Relaxed structures from a DFT study of an adlayer of CH on Si-terminated tetragonal MoSi2(112)

They can include metastable forms and reference structures, such as a clean host or a free molecule. Learned potentials proposed many of the starting structures, and made any amorphous part.

A slab (C12H12Mo24Si60), relaxed in rev-vdW-DF2 with the first 48 atoms held:
108
Lattice="12.8556 0 0 -3.222 9.6417 0 0 0 25" pbc="T T F"
Si 3.178 3.18 6
Si 9.606 3.18 6
Si -0.039 6.394 6
Si 6.389 6.394 6
Si 3.172 9.608 6
Si 9.6 9.608 6
Si 5.609 2.397 6.673
Si 12.036 2.397 6.673
Si 2.392 5.611 6.673
Si 8.82 5.611 6.673
Si -0.825 8.825 6.673
Si 5.603 8.825 6.673
Mo 1.581 1.583 7.321
Mo 8.009 1.583 7.321
Mo 4.793 4.797 7.321
Mo 11.22 4.797 7.321
Mo 1.576 8.011 7.321
Mo 8.004 8.011 7.321
Si 3.982 0.769 7.968
Si 10.41 0.769 7.968
Si 0.765 3.983 7.968
Si 7.193 3.983 7.968
Si 3.977 7.197 7.968
Si 10.404 7.197 7.968
Si 3.196 3.199 8.641
Si 9.624 3.199 8.641
Si -0.02 6.413 8.641
Si 6.407 6.413 8.641
Si 3.191 9.627 8.641
Si 9.619 9.627 8.641
Mo 5.597 2.385 9.289
Mo 12.024 2.385 9.289
Mo 2.38 5.599 9.289
Mo 8.808 5.599 9.289
Mo -0.836 8.813 9.289
Mo 5.591 8.813 9.289
Si 1.57 1.571 9.937
Si 7.997 1.571 9.937
Si 4.781 4.785 9.937
Si 11.209 4.785 9.937
Si 1.564 7.999 9.937
Si 7.992 7.999 9.937
Si 4 0.787 10.609
Si 10.428 0.787 10.609
Si 0.784 4.001 10.609
Si 7.212 4.001 10.609
Si 3.995 7.215 10.609
Si 10.423 7.215 10.609
Mo 3.212 3.2 11.322
Mo 9.639 3.201 11.322
Mo -0.005 6.414 11.322
Mo 6.422 6.415 11.322
Mo 3.206 9.628 11.322
Mo 9.634 9.629 11.322
Si 5.603 2.387 11.864
Si 12.032 2.386 11.863
Si 2.387 5.6 11.865
Si 8.815 5.6 11.864
Si -0.83 8.815 11.864
Si 5.598 8.815 11.864
Si 1.62 1.591 12.632
Si 8.048 1.589 12.633
Si -1.597 4.804 12.632
Si 4.832 4.804 12.633
Si 1.615 8.018 12.633
Si 8.042 8.018 12.632
Mo 4.037 0.738 13.168
Mo 10.464 0.738 13.167
Mo 0.82 3.951 13.167
Mo 7.248 3.951 13.167
Mo 4.031 7.165 13.168
Mo 10.459 7.165 13.168
Si 6.329 0.256 13.903
Si 12.757 0.256 13.902
Si 3.112 3.47 13.903
Si 9.54 3.471 13.904
Si -0.104 6.685 13.902
Si 6.323 6.684 13.902
Si -0.838 2.598 14.384
Si 5.59 2.598 14.384
Si 2.374 5.812 14.385
Si 8.802 5.814 14.386
Si -0.843 9.027 14.385
Si 5.584 9.025 14.384
C 0.861 1.941 14.46
C 7.289 1.941 14.459
C 4.073 5.155 14.46
C 10.5 5.154 14.46
C 0.856 8.369 14.459
C 7.284 8.369 14.46
C 3.932 2.232 14.979
C 10.359 2.231 14.979
C 0.715 5.446 14.978
C 7.143 5.445 14.978
C -2.501 8.659 14.979
C 3.926 8.659 14.979
H 1.463 1.828 15.364
H 7.891 1.828 15.364
H 4.675 5.042 15.364
H 11.103 5.042 15.363
H 1.457 8.255 15.364
H 7.885 8.256 15.364
H 3.652 1.967 16.003
H 10.08 1.966 16.003
H 0.434 5.181 16.002
H 6.862 5.181 16.002
H -2.781 8.396 16.003
H 3.646 8.394 16.003

A slab (C12H12Mo24Si60), relaxed in rev-vdW-DF2 with the first 48 atoms held:
108
Lattice="12.8556 0 0 -3.222 9.6417 0 0 0 25" pbc="T T F"
Si 3.178 3.18 6
Si 9.606 3.18 6
Si -0.039 6.394 6
Si 6.389 6.394 6
Si 3.172 9.608 6
Si 9.6 9.608 6
Si 5.609 2.397 6.673
Si 12.036 2.397 6.673
Si 2.392 5.611 6.673
Si 8.82 5.611 6.673
Si -0.825 8.825 6.673
Si 5.603 8.825 6.673
Mo 1.581 1.583 7.321
Mo 8.009 1.583 7.321
Mo 4.793 4.797 7.321
Mo 11.22 4.797 7.321
Mo 1.576 8.011 7.321
Mo 8.004 8.011 7.321
Si 3.982 0.769 7.968
Si 10.41 0.769 7.968
Si 0.765 3.983 7.968
Si 7.193 3.983 7.968
Si 3.977 7.197 7.968
Si 10.404 7.197 7.968
Si 3.196 3.199 8.641
Si 9.624 3.199 8.641
Si -0.02 6.413 8.641
Si 6.407 6.413 8.641
Si 3.191 9.627 8.641
Si 9.619 9.627 8.641
Mo 5.597 2.385 9.289
Mo 12.024 2.385 9.289
Mo 2.38 5.599 9.289
Mo 8.808 5.599 9.289
Mo -0.836 8.813 9.289
Mo 5.591 8.813 9.289
Si 1.57 1.571 9.937
Si 7.997 1.571 9.937
Si 4.781 4.785 9.937
Si 11.209 4.785 9.937
Si 1.564 7.999 9.937
Si 7.992 7.999 9.937
Si 4 0.787 10.609
Si 10.428 0.787 10.609
Si 0.784 4.001 10.609
Si 7.212 4.001 10.609
Si 3.995 7.215 10.609
Si 10.423 7.215 10.609
Mo 3.21 9.634 11.208
Mo 9.608 9.625 11.172
Mo 9.664 3.195 11.317
Mo -0.027 6.44 11.317
Mo 3.172 3.181 11.373
Mo 6.404 6.412 11.373
Si 5.578 8.818 11.84
Si 12.055 2.346 11.868
Si 2.341 5.539 11.947
Si -0.905 8.86 11.885
Si 5.606 2.348 12.013
Si 8.793 5.57 12.059
Si 1.59 8.108 12.333
Si 8.092 8.05 12.432
Si 8.102 1.642 12.525
Si 1.561 1.579 12.554
Si -1.572 4.943 12.639
Si 4.871 4.737 12.752
Mo 4 0.722 13.212
Mo 10.481 0.681 13.2
Mo 7.262 3.919 13.212
Mo 3.914 7.224 13.178
Mo 10.387 7.297 13.186
Mo 0.738 4.027 13.269
Si 10.348 3.163 13.909
Si -0.183 6.987 14.05
Si 6.284 7.027 14.075
Si 5.116 9.316 14.21
Si 3.223 3.193 14.282
Si -1.223 9.246 14.364
C 3.975 5.011 14.496
Si 2.368 5.928 14.468
Si 2.466 8.885 14.497
Si 6.152 2.068 14.583
Si 0.39 1.82 14.804
C 11.416 1.969 14.807
Si 8.71 5.511 14.8
C 8.928 3.713 14.854
C 6.882 5.517 14.852
C 0.637 5.599 14.887
C 0.577 8.656 14.901
C 7.013 8.706 14.886
Si 9.001 8.552 14.953
C 4.411 2.057 15.078
C 1.594 3.117 15.151
C 6.941 0.438 15.3
H 4.629 5.054 15.37
C 9.669 6.905 15.411
C 0.68 0.141 15.591
H 11.012 1.749 15.816
H 8.72 3.222 15.815
H 6.541 5.186 15.845
H 0.321 5.269 15.881
H 4.036 1.585 15.995
H 0.464 8.779 16.002
H 6.749 8.847 15.96
H 1.562 3.728 16.061
H 10.473 6.813 16.148
H 7.142 0.449 16.384
H 0.868 0.256 16.671

A slab (C12H12Mo24Si60), relaxed in rev-vdW-DF2 with the first 48 atoms held:
108
Lattice="12.8556 0 0 -3.222 9.6417 0 0 0 25" pbc="T T F"
Si 3.178 3.18 6
Si 9.606 3.18 6
Si -0.039 6.394 6
Si 6.389 6.394 6
Si 3.172 9.608 6
Si 9.6 9.608 6
Si 5.609 2.397 6.673
Si 12.036 2.397 6.673
Si 2.392 5.611 6.673
Si 8.82 5.611 6.673
Si -0.825 8.825 6.673
Si 5.603 8.825 6.673
Mo 1.581 1.583 7.321
Mo 8.009 1.583 7.321
Mo 4.793 4.797 7.321
Mo 11.22 4.797 7.321
Mo 1.576 8.011 7.321
Mo 8.004 8.011 7.321
Si 3.982 0.769 7.968
Si 10.41 0.769 7.968
Si 0.765 3.983 7.968
Si 7.193 3.983 7.968
Si 3.977 7.197 7.968
Si 10.404 7.197 7.968
Si 3.196 3.199 8.641
Si 9.624 3.199 8.641
Si -0.02 6.413 8.641
Si 6.407 6.413 8.641
Si 3.191 9.627 8.641
Si 9.619 9.627 8.641
Mo 5.597 2.385 9.289
Mo 12.024 2.385 9.289
Mo 2.38 5.599 9.289
Mo 8.808 5.599 9.289
Mo -0.836 8.813 9.289
Mo 5.591 8.813 9.289
Si 1.57 1.571 9.937
Si 7.997 1.571 9.937
Si 4.781 4.785 9.937
Si 11.209 4.785 9.937
Si 1.564 7.999 9.937
Si 7.992 7.999 9.937
Si 4 0.787 10.609
Si 10.428 0.787 10.609
Si 0.784 4.001 10.609
Si 7.212 4.001 10.609
Si 3.995 7.215 10.609
Si 10.423 7.215 10.609
Mo 6.404 6.406 11.212
Mo 3.214 3.193 11.296
Mo 9.614 3.227 11.327
Mo 0.008 6.41 11.327
Mo 3.209 9.622 11.335
Mo 9.621 9.623 11.332
Si 8.777 5.638 11.849
Si 5.613 2.383 11.872
Si 12.009 2.393 11.868
Si 2.384 5.606 11.918
Si -0.822 8.802 11.872
Si 5.613 8.783 11.907
Si 4.832 4.864 12.438
Si 1.57 1.55 12.644
Si 8.075 1.599 12.647
Si 11.235 4.814 12.652
Si 1.672 7.984 12.671
Si 7.942 7.988 12.711
Mo 10.468 0.788 13.15
Mo 4.032 0.76 13.184
Mo 0.823 3.934 13.175
Mo 7.179 4.001 13.206
Mo 4.045 7.146 13.241
Mo -2.376 7.182 13.167
Si 3.075 3.221 13.781
Si 12.713 0.21 13.935
Si 6.377 0.292 13.893
Si 9.494 3.54 13.933
Si -0.065 6.672 13.903
Si 8.695 5.966 14.325
Si 5.676 8.74 14.346
Si 5.588 2.613 14.417
Si 11.98 2.587 14.38
Si -0.816 9.008 14.389
C 0.822 1.927 14.486
C 7.298 1.976 14.455
C 10.399 5.209 14.45
Si 2.473 5.515 14.524
C 0.892 8.359 14.451
C 7.433 8.488 14.497
Si 5.605 5.749 14.572
C 3.958 2.216 15.018
C 10.31 2.266 14.969
C 0.719 5.437 14.981
C -2.465 8.655 15.001
C 3.99 8.743 14.975
C 7.245 5.392 15.227
H 7.907 1.835 15.349
H 1.417 1.824 15.397
H 10.98 5.112 15.373
H 1.498 8.251 15.352
H 7.982 8.379 15.434
C 4.013 5.742 15.455
H 10.032 1.966 15.984
H 3.622 2.075 16.049
H 0.364 5.152 15.977
H -2.737 8.351 16.015
H 3.643 8.454 15.968
H 7.349 4.813 16.153
H 3.94 6.351 16.371

A slab (C13H13Mo24Si60), relaxed in rev-vdW-DF2 with the first 48 atoms held:
110
Lattice="12.8556 0 0 -3.222 9.6417 0 0 0 25" pbc="T T F"
Si 3.178 3.18 6
Si 9.606 3.18 6
Si -0.039 6.394 6
Si 6.389 6.394 6
Si 3.172 9.608 6
Si 9.6 9.608 6
Si 5.609 2.397 6.673
Si 12.036 2.397 6.673
Si 2.392 5.611 6.673
Si 8.82 5.611 6.673
Si -0.825 8.825 6.673
Si 5.603 8.825 6.673
Mo 1.581 1.583 7.321
Mo 8.009 1.583 7.321
Mo 4.793 4.797 7.321
Mo 11.22 4.797 7.321
Mo 1.576 8.011 7.321
Mo 8.004 8.011 7.321
Si 3.982 0.769 7.968
Si 10.41 0.769 7.968
Si 0.765 3.983 7.968
Si 7.193 3.983 7.968
Si 3.977 7.197 7.968
Si 10.404 7.197 7.968
Si 3.196 3.199 8.641
Si 9.624 3.199 8.641
Si -0.02 6.413 8.641
Si 6.407 6.413 8.641
Si 3.191 9.627 8.641
Si 9.619 9.627 8.641
Mo 5.597 2.385 9.289
Mo 12.024 2.385 9.289
Mo 2.38 5.599 9.289
Mo 8.808 5.599 9.289
Mo -0.836 8.813 9.289
Mo 5.591 8.813 9.289
Si 1.57 1.571 9.937
Si 7.997 1.571 9.937
Si 4.781 4.785 9.937
Si 11.209 4.785 9.937
Si 1.564 7.999 9.937
Si 7.992 7.999 9.937
Si 4 0.787 10.609
Si 10.428 0.787 10.609
Si 0.784 4.001 10.609
Si 7.212 4.001 10.609
Si 3.995 7.215 10.609
Si 10.423 7.215 10.609
Mo 9.601 9.617 11.178
Mo 3.17 3.187 11.314
Mo 9.653 3.21 11.285
Mo -0.018 6.44 11.309
Mo 3.242 9.631 11.281
Mo 6.39 6.409 11.358
Si 5.665 8.752 11.786
Si 12.044 2.336 11.904
Si -0.899 8.838 11.877
Si 5.573 2.372 12.016
Si 2.327 5.545 11.967
Si 8.815 5.582 12.005
Si 1.584 1.565 12.525
Si 8.067 1.775 12.477
Si 1.632 8.108 12.458
Si 8.117 8.051 12.495
Si -1.568 4.9 12.64
Si 4.838 4.752 12.7
Mo 10.437 0.684 13.178
Mo 3.936 0.762 13.193
Mo 0.737 3.956 13.235
Mo 7.231 3.998 13.201
Mo 10.404 7.24 13.177
Mo 3.889 7.186 13.297
Si 4.699 9.535 13.813
Si 10.342 3.15 13.936
Si -0.132 6.943 13.995
Si 6.282 7.106 14.101
Si 3.107 3.176 14.284
Si -1.237 9.223 14.318
C 3.937 4.934 14.439
Si 6.042 2.208 14.552
Si 0.268 1.803 14.817
C 8.869 3.68 14.823
C 0.665 5.533 14.815
Si 8.724 5.488 14.82
C 6.893 5.565 14.837
C 7.236 8.686 14.758
C 11.302 1.894 14.872
Si 2.446 5.939 14.9
C 0.508 8.646 14.891
Si 2.415 8.834 14.874
Si 9.093 8.428 15.038
C 4.307 2.056 15.052
C 6.827 0.623 15.19
C 1.481 3.083 15.176
H 4.684 4.945 15.243
C 9.795 6.797 15.438
C 0.691 0.124 15.548
C 3.195 7.396 15.631
H 6.733 9.039 15.685
H 10.866 1.583 15.839
H 8.662 3.185 15.783
H 0.214 5.22 15.766
H 6.553 5.226 15.829
H 3.988 1.56 15.976
H 0.32 8.706 15.99
H 1.422 3.705 16.076
H 10.615 6.612 16.139
H 7.315 0.641 16.179
H 4.04 7.416 16.324
H 0.933 0.277 16.613

A slab (C13H13Mo24Si60), relaxed in rev-vdW-DF2 with the first 48 atoms held:
110
Lattice="12.8556 0 0 -3.222 9.6417 0 0 0 25" pbc="T T F"
Si 3.178 3.18 6
Si 9.606 3.18 6
Si -0.039 6.394 6
Si 6.389 6.394 6
Si 3.172 9.608 6
Si 9.6 9.608 6
Si 5.609 2.397 6.673
Si 12.036 2.397 6.673
Si 2.392 5.611 6.673
Si 8.82 5.611 6.673
Si -0.825 8.825 6.673
Si 5.603 8.825 6.673
Mo 1.581 1.583 7.321
Mo 8.009 1.583 7.321
Mo 4.793 4.797 7.321
Mo 11.22 4.797 7.321
Mo 1.576 8.011 7.321
Mo 8.004 8.011 7.321
Si 3.982 0.769 7.968
Si 10.41 0.769 7.968
Si 0.765 3.983 7.968
Si 7.193 3.983 7.968
Si 3.977 7.197 7.968
Si 10.404 7.197 7.968
Si 3.196 3.199 8.641
Si 9.624 3.199 8.641
Si -0.02 6.413 8.641
Si 6.407 6.413 8.641
Si 3.191 9.627 8.641
Si 9.619 9.627 8.641
Mo 5.597 2.385 9.289
Mo 12.024 2.385 9.289
Mo 2.38 5.599 9.289
Mo 8.808 5.599 9.289
Mo -0.836 8.813 9.289
Mo 5.591 8.813 9.289
Si 1.57 1.571 9.937
Si 7.997 1.571 9.937
Si 4.781 4.785 9.937
Si 11.209 4.785 9.937
Si 1.564 7.999 9.937
Si 7.992 7.999 9.937
Si 4 0.787 10.609
Si 10.428 0.787 10.609
Si 0.784 4.001 10.609
Si 7.212 4.001 10.609
Si 3.995 7.215 10.609
Si 10.423 7.215 10.609
Mo 9.627 3.212 11.18
Mo 9.617 9.602 11.205
Mo 3.194 3.209 11.274
Mo 6.397 6.43 11.345
Mo 3.235 9.637 11.28
Mo -0.016 6.42 11.351
Si 5.649 8.786 11.804
Si -0.89 8.801 11.896
Si 11.985 2.293 11.969
Si 5.594 2.365 12.018
Si 2.334 5.56 11.978
Si 8.798 5.585 11.971
Si 1.611 1.581 12.484
Si 8.095 1.835 12.488
Si 11.219 4.816 12.471
Si 1.634 8.108 12.474
Si 4.856 4.771 12.63
Si 8.129 8.072 12.59
Mo 10.373 0.717 13.185
Mo 3.913 0.752 13.158
Mo 0.694 3.853 13.242
Mo 10.453 7.137 13.216
Mo 7.221 4.052 13.253
Mo 3.904 7.228 13.302
Si 4.612 9.624 13.831
Si 3.017 3.4 13.96
Si 6.275 7.002 14.014
Si -0.026 6.827 14.06
C -1.374 4.185 14.182
Si -1.18 9.202 14.288
Si 10.178 2.905 14.427
C 4.011 5.04 14.353
Si 5.785 2.234 14.493
C 7.374 8.554 14.554
Si -0.058 1.838 14.705
C 3.986 2.179 14.921
C 0.866 5.427 14.914
C 6.844 5.568 14.947
C 0.52 8.58 14.935
Si 2.4 8.826 14.914
C 8.641 3.596 15.032
Si 2.581 5.969 15.002
Si 9.18 8.396 15.017
H -1.316 4.778 15.097
H 4.765 4.927 15.135
Si 8.643 5.413 15.066
C 6.655 0.715 15.173
C 11.082 1.608 15.263
C 0.701 0.204 15.415
H 6.748 8.862 15.414
C 9.812 6.756 15.458
C 3.299 7.46 15.678
H 3.622 1.776 15.874
H 8.159 3.12 15.896
H 0.46 5.111 15.886
H 6.366 5.196 15.863
H 0.311 8.634 16.031
H 7.167 0.799 16.148
H 10.809 0.964 16.102
H 10.625 6.579 16.168
H 4.156 7.555 16.349
H 0.933 0.37 16.482

A slab (C14H14Mo24Si60), relaxed in rev-vdW-DF2 with the first 48 atoms held:
112
Lattice="12.8556 0 0 -3.222 9.6417 0 0 0 25" pbc="T T F"
Si 3.178 3.18 6
Si 9.606 3.18 6
Si -0.039 6.394 6
Si 6.389 6.394 6
Si 3.172 9.608 6
Si 9.6 9.608 6
Si 5.609 2.397 6.673
Si 12.036 2.397 6.673
Si 2.392 5.611 6.673
Si 8.82 5.611 6.673
Si -0.825 8.825 6.673
Si 5.603 8.825 6.673
Mo 1.581 1.583 7.321
Mo 8.009 1.583 7.321
Mo 4.793 4.797 7.321
Mo 11.22 4.797 7.321
Mo 1.576 8.011 7.321
Mo 8.004 8.011 7.321
Si 3.982 0.769 7.968
Si 10.41 0.769 7.968
Si 0.765 3.983 7.968
Si 7.193 3.983 7.968
Si 3.977 7.197 7.968
Si 10.404 7.197 7.968
Si 3.196 3.199 8.641
Si 9.624 3.199 8.641
Si -0.02 6.413 8.641
Si 6.407 6.413 8.641
Si 3.191 9.627 8.641
Si 9.619 9.627 8.641
Mo 5.597 2.385 9.289
Mo 12.024 2.385 9.289
Mo 2.38 5.599 9.289
Mo 8.808 5.599 9.289
Mo -0.836 8.813 9.289
Mo 5.591 8.813 9.289
Si 1.57 1.571 9.937
Si 7.997 1.571 9.937
Si 4.781 4.785 9.937
Si 11.209 4.785 9.937
Si 1.564 7.999 9.937
Si 7.992 7.999 9.937
Si 4 0.787 10.609
Si 10.428 0.787 10.609
Si 0.784 4.001 10.609
Si 7.212 4.001 10.609
Si 3.995 7.215 10.609
Si 10.423 7.215 10.609
Mo 3.209 9.609 11.213
Mo 9.603 9.627 11.221
Mo 3.189 3.185 11.298
Mo 9.667 3.208 11.294
Mo -0.01 6.45 11.328
Mo 6.392 6.426 11.376
Si 2.365 5.549 11.925
Si 8.796 5.576 11.941
Si -0.892 8.824 11.857
Si 5.545 8.794 11.909
Si 5.609 2.321 11.991
Si 12.051 2.35 11.963
Si 1.675 8.103 12.437
Si 8.073 8.071 12.442
Si 1.622 1.603 12.498
Si 8.102 1.577 12.464
Si -1.517 4.844 12.568
Si 4.888 4.698 12.654
Mo 7.279 3.846 13.132
Mo 3.926 0.748 13.178
Mo 0.81 3.986 13.219
Mo 10.398 7.134 13.231
Mo 10.371 0.726 13.269
Mo 3.938 7.124 13.291
Si 10.213 3.213 14.017
Si -0.064 7.002 13.981
Si 6.352 6.88 14.058
C 8.605 2.413 14.243
Si 3.168 3.159 14.244
Si -1.245 9.245 14.242
Si 5.003 9.195 14.313
C 4.027 4.907 14.406
C 10.545 5.038 14.428
Si 5.994 2.068 14.483
Si 8.809 8.93 14.712
Si 0.256 2.052 14.847
C 7.119 5.335 14.803
C 0.714 5.577 14.786
Si 8.892 5.82 14.753
Si 2.413 8.748 14.811
Si 2.513 5.883 14.882
C 0.509 8.676 14.879
C 11.302 2.122 14.987
C 6.683 8.657 14.961
C 4.295 2.014 15.072
C 6.82 0.506 15.192
H 8.394 2.026 15.245
C 1.576 3.211 15.192
H 4.761 4.891 15.222
C 0.66 0.333 15.32
H -1.604 5.062 15.264
C 9.443 7.388 15.425
C 3.223 7.344 15.624
H 6.806 5.079 15.83
H 0.306 5.29 15.764
H 10.842 1.739 15.916
H 3.945 1.545 15.998
H 0.305 8.751 15.973
H 1.601 3.863 16.073
H 6.765 8.669 16.064
H 10.241 7.439 16.175
H 7.026 0.617 16.273
H 0.832 0.283 16.408
H 4.035 7.395 16.356

A slab (C14H14Mo24Si60), relaxed in rev-vdW-DF2 with the first 48 atoms held:
112
Lattice="12.8556 0 0 -3.222 9.6417 0 0 0 25" pbc="T T F"
Si 3.178 3.18 6
Si 9.606 3.18 6
Si -0.039 6.394 6
Si 6.389 6.394 6
Si 3.172 9.608 6
Si 9.6 9.608 6
Si 5.609 2.397 6.673
Si 12.036 2.397 6.673
Si 2.392 5.611 6.673
Si 8.82 5.611 6.673
Si -0.825 8.825 6.673
Si 5.603 8.825 6.673
Mo 1.581 1.583 7.321
Mo 8.009 1.583 7.321
Mo 4.793 4.797 7.321
Mo 11.22 4.797 7.321
Mo 1.576 8.011 7.321
Mo 8.004 8.011 7.321
Si 3.982 0.769 7.968
Si 10.41 0.769 7.968
Si 0.765 3.983 7.968
Si 7.193 3.983 7.968
Si 3.977 7.197 7.968
Si 10.404 7.197 7.968
Si 3.196 3.199 8.641
Si 9.624 3.199 8.641
Si -0.02 6.413 8.641
Si 6.407 6.413 8.641
Si 3.191 9.627 8.641
Si 9.619 9.627 8.641
Mo 5.597 2.385 9.289
Mo 12.024 2.385 9.289
Mo 2.38 5.599 9.289
Mo 8.808 5.599 9.289
Mo -0.836 8.813 9.289
Mo 5.591 8.813 9.289
Si 1.57 1.571 9.937
Si 7.997 1.571 9.937
Si 4.781 4.785 9.937
Si 11.209 4.785 9.937
Si 1.564 7.999 9.937
Si 7.992 7.999 9.937
Si 4 0.787 10.609
Si 10.428 0.787 10.609
Si 0.784 4.001 10.609
Si 7.212 4.001 10.609
Si 3.995 7.215 10.609
Si 10.423 7.215 10.609
Mo 3.208 9.61 11.213
Mo 9.603 9.626 11.221
Mo 3.189 3.185 11.3
Mo 9.666 3.207 11.294
Mo -0.008 6.448 11.328
Mo 6.391 6.426 11.376
Si 2.366 5.552 11.924
Si 8.796 5.575 11.942
Si -0.892 8.822 11.855
Si 5.545 8.794 11.91
Si 5.609 2.321 11.992
Si 12.051 2.348 11.969
Si 1.675 8.104 12.437
Si 8.072 8.07 12.441
Si 1.622 1.602 12.497
Si 8.1 1.58 12.465
Si -1.517 4.841 12.571
Si 4.888 4.7 12.654
Mo 7.276 3.848 13.133
Mo 3.927 0.746 13.178
Mo 0.813 3.983 13.216
Mo 10.4 7.132 13.228
Mo 10.371 0.725 13.272
Mo 3.938 7.127 13.291
Si 10.21 3.212 14.025
Si -0.064 7.003 13.98
Si 6.352 6.887 14.059
C 8.599 2.417 14.245
Si 3.164 3.166 14.236
Si -1.249 9.245 14.238
Si 4.996 9.2 14.314
C 4.026 4.911 14.407
C 10.544 5.037 14.431
Si 5.988 2.074 14.484
Si 8.892 5.823 14.75
Si 8.807 8.938 14.708
C 7.118 5.34 14.801
C 0.714 5.576 14.784
Si 2.408 8.752 14.811
Si 0.246 2.058 14.852
Si 2.512 5.888 14.881
C 0.504 8.678 14.881
C 11.291 2.119 15.001
C 6.676 8.665 14.962
C 4.284 2.013 15.064
C 6.812 0.511 15.194
H 8.389 2.026 15.247
C 1.571 3.214 15.194
H 4.758 4.893 15.224
C 0.66 0.338 15.315
H -1.605 5.061 15.267
C 9.44 7.394 15.418
C 3.221 7.349 15.624
H 6.807 5.084 15.83
H 0.305 5.296 15.764
H 10.828 1.733 15.926
H 3.935 1.548 15.992
H 0.301 8.756 15.974
H 1.605 3.868 16.073
H 6.766 8.681 16.064
H 10.236 7.447 16.17
H 7.02 0.62 16.275
H 0.835 0.285 16.403
H 4.031 7.403 16.357

A slab (C14H14Mo24Si60), relaxed in rev-vdW-DF2 with the first 48 atoms held:
112
Lattice="12.8556 0 0 -3.222 9.6417 0 0 0 25" pbc="T T F"
Si 3.178 3.18 6
Si 9.606 3.18 6
Si -0.039 6.394 6
Si 6.389 6.394 6
Si 3.172 9.608 6
Si 9.6 9.608 6
Si 5.609 2.397 6.673
Si 12.036 2.397 6.673
Si 2.392 5.611 6.673
Si 8.82 5.611 6.673
Si -0.825 8.825 6.673
Si 5.603 8.825 6.673
Mo 1.581 1.583 7.321
Mo 8.009 1.583 7.321
Mo 4.793 4.797 7.321
Mo 11.22 4.797 7.321
Mo 1.576 8.011 7.321
Mo 8.004 8.011 7.321
Si 3.982 0.769 7.968
Si 10.41 0.769 7.968
Si 0.765 3.983 7.968
Si 7.193 3.983 7.968
Si 3.977 7.197 7.968
Si 10.404 7.197 7.968
Si 3.196 3.199 8.641
Si 9.624 3.199 8.641
Si -0.02 6.413 8.641
Si 6.407 6.413 8.641
Si 3.191 9.627 8.641
Si 9.619 9.627 8.641
Mo 5.597 2.385 9.289
Mo 12.024 2.385 9.289
Mo 2.38 5.599 9.289
Mo 8.808 5.599 9.289
Mo -0.836 8.813 9.289
Mo 5.591 8.813 9.289
Si 1.57 1.571 9.937
Si 7.997 1.571 9.937
Si 4.781 4.785 9.937
Si 11.209 4.785 9.937
Si 1.564 7.999 9.937
Si 7.992 7.999 9.937
Si 4 0.787 10.609
Si 10.428 0.787 10.609
Si 0.784 4.001 10.609
Si 7.212 4.001 10.609
Si 3.995 7.215 10.609
Si 10.423 7.215 10.609
Mo 3.189 9.629 11.242
Mo 9.625 9.618 11.217
Mo 3.215 3.216 11.28
Mo 9.656 3.192 11.343
Mo -0.023 6.403 11.289
Mo 6.397 6.426 11.305
Si 2.383 5.591 11.906
Si 8.789 5.592 11.938
Si 5.556 8.789 11.89
Si 12.076 2.307 12.027
Si 5.614 2.356 11.983
Si -0.895 8.799 11.95
Si 8.088 8.019 12.443
Si 1.66 1.619 12.477
Si 1.6 8.114 12.49
Si 8.112 1.671 12.59
Si -1.595 4.787 12.657
Si 4.856 4.845 12.666
Mo 3.966 0.732 13.134
Mo 10.456 0.622 13.224
Mo 0.822 3.974 13.162
Mo 7.179 3.974 13.164
Mo 10.433 7.131 13.297
Mo 3.872 7.211 13.256
Si 0.139 6.388 13.736
Si 3.149 3.44 13.871
Si 10.021 3.205 14.064
Si 6.219 7.084 14.078
Si 4.788 9.474 14.247
Si 5.783 2.247 14.481
C 8.287 2.879 14.478
C 3.977 5.118 14.45
C 10.384 5.053 14.519
Si -0.986 9.286 14.48
Si 9.039 9.157 14.557
C 7.012 5.54 14.776
Si 8.792 5.959 14.815
Si 2.194 9.129 14.775
Si 0.049 2.245 14.904
C 4.007 2.205 14.904
C -0.739 7.509 14.883
C 6.412 8.83 14.868
C 11.095 2.062 14.999
Si 2.478 6.016 15.005
H 4.738 4.971 15.226
C 0.795 0.565 15.313
C 6.68 0.774 15.262
C 0.906 5.042 15.307
H 11.1 5.069 15.35
C 1.16 3.615 15.417
C 9.321 7.577 15.385
H 8.111 2.459 15.475
C 2.92 7.653 15.539
H 6.698 5.268 15.8
H 10.649 1.698 15.94
H 3.637 1.902 15.889
H 2.107 3.329 15.896
H 0.097 5.449 15.918
H -0.942 7.101 15.88
H 6.762 8.922 15.908
H 10.06 7.624 16.192
H 6.994 0.86 16.315
H 3.677 7.844 16.311
H 0.783 0.433 16.41
